Relaxed crystal structures

K2(OH)Br (P21/m), relaxed in r2SCAN+rVV10:
{"group": "P2_1/m", "cell": {"a": 6.616, "b": 4.215, "c": 8.388, "beta": 108.13}, "sites": [["K", "2e", 0.2047, 0.25, 0.3819], ["K", "2e", 0.2119, 0.25, 0.9662], ["O", "2e", 0.8115, 0.25, 0.8279], ["H", "2e", 0.6579, 0.25, 0.7873], ["Br", "2e", 0.6781, 0.25, 0.3004]]}

KBr3 (R-3m), relaxed in r2SCAN+rVV10:
{"group": "R-3m", "cell": {"a": 6.068, "c": 11.922}, "sites": [["K", "3a", 0, 0, 0], ["Br", "3b", 0, 0, 0.5], ["Br", "6c", 0, 0, 0.286]]}

KBr3 (Pnnm), relaxed in r2SCAN+rVV10:
{"group": "Pnnm", "cell": {"a": 8.205, "b": 7.011, "c": 5.037}, "sites": [["K", "2a", 0, 0, 0], ["Br", "2c", 0, 0.5, 0], ["Br", "4g", 0.2793, 0.3368, 0]]}

KBr3 (Pnnm), relaxed in r2SCAN+rVV10:
{"group": "Pnnm", "cell": {"a": 5.708, "b": 9.458, "c": 4.955}, "sites": [["K", "2a", 0, 0, 0], ["Br", "2c", 0, 0.5, 0], ["Br", "4g", 0.3124, 0.3047, 0]]}

KBr3 (I4/mcm), relaxed in r2SCAN+rVV10:
{"group": "I4/mcm", "cell": {"a": 8.208, "c": 8.035}, "sites": [["K", "4a", 0, 0, 0.25], ["Br", "4d", 0, 0.5, 0], ["Br", "8h", 0.2205, 0.7205, 0]]}

KBr3 (C2/c), relaxed in r2SCAN+rVV10:
{"group": "C2/c", "cell": {"a": 10.267, "b": 7.142, "c": 8.476, "beta": 116.81}, "sites": [["K", "4e", 0, 0.3694, 0.25], ["Br", "4a", 0, 0, 0], ["Br", "8f", 0.1674, 0.2678, 0.681]]}

KHBr2 (I4/mcm), relaxed in r2SCAN+rVV10:
{"group": "I4/mcm", "cell": {"a": 7.3, "c": 7.97}, "sites": [["K", "4a", 0, 0, 0.25], ["H", "4d", 0, 0.5, 0], ["Br", "8h", 0.1648, 0.6648, 0]]}

K2HBr5 (Fmmm), relaxed in r2SCAN+rVV10:
{"group": "Fmmm", "cell": {"a": 11.381, "b": 10.586, "c": 8.042}, "sites": [["K", "8f", 0.25, 0.25, 0.25], ["Br", "4a", 0, 0, 0], ["Br", "8g", 0.2233, 0, 0], ["H", "4b", 0, 0, 0.5], ["Br", "8h", 0, 0.338, 0]]}

KBr3 (P3121), relaxed in r2SCAN+rVV10:
{"group": "P3_121", "cell": {"a": 6.25, "c": 13.011}, "sites": [["K", "3b", 0.5272, 0, "5/6"], ["Br", "3a", 0.2166, 0, "1/3"], ["Br", "6c", 0.0142, 0.5812, 0.4263]]}

KH2Br3 (C2/c), relaxed in r2SCAN+rVV10:
{"group": "C2/c", "cell": {"a": 4.457, "b": 12.721, "c": 10.679, "beta": 79.87}, "sites": [["K", "4e", 0, 0.2143, 0.25], ["Br", "4e", 0, 0.5296, 0.25], ["Br", "8f", -0.0138, 0.8563, 0.4351], ["H", "8f", 0.2062, 0.9356, 0.3604]]}

K2HBr5 (P2/m), relaxed in r2SCAN+rVV10:
{"group": "P2/m", "cell": {"a": 6.513, "b": 4.998, "c": 8.177, "beta": 89.03}, "sites": [["K", "1a", 0, 0, 0], ["K", "1h", 0.5, 0.5, 0.5], ["H", "1e", 0.5, 0.5, 0], ["Br", "1c", 0, 0, 0.5], ["Br", "2m", 0.3091, 0, 0.3001], ["Br", "2n", 0.7087, 0.5, 0.1236]]}

KHBr2 (I4/mcm), relaxed in HSE06:
{"group": "I4/mcm", "cell": {"a": 7.428, "c": 8.375}, "sites": [["K", "4a", 0, 0, 0.25], ["H", "4d", 0, 0.5, 0], ["Br", "8h", 0.1617, 0.6617, 0]]}

KBr (Fm-3m), relaxed in HSE06:
{"group": "Fm-3m", "cell": {"a": 6.664}, "sites": [["K", "4a", 0, 0, 0], ["Br", "4b", 0.5, 0.5, 0.5]]}

HBr (Cmc21), relaxed in HSE06:
{"group": "Cmc2_1", "cell": {"a": 7.298, "b": 5.717, "c": 5.707}, "sites": [["Br", "4a", 0, 0.265, 0.25], ["H", "4a", 0, 0.4392, 0.4316]]}

KHBr2 (P4/mbm), relaxed in r2SCAN+rVV10:
{"group": "P4/mbm", "cell": {"a": 7.227, "c": 4.165}, "sites": [["K", "2b", 0, 0, 0.5], ["H", "2d", 0, 0.5, 0], ["Br", "4g", 0.1666, 0.6666, 0]]}

KHBr2 (Pnma), relaxed in r2SCAN+rVV10:
{"group": "Pnma", "cell": {"a": 8.722, "b": 6.176, "c": 8.315}, "sites": [["K", "4c", 0.8186, 0.25, 0.4483], ["Br", "4c", 0.1928, 0.25, 0.4162], ["H", "4c", 0.3686, 0.25, 0.5581], ["Br", "4c", 0.5029, 0.25, 0.6793]]}
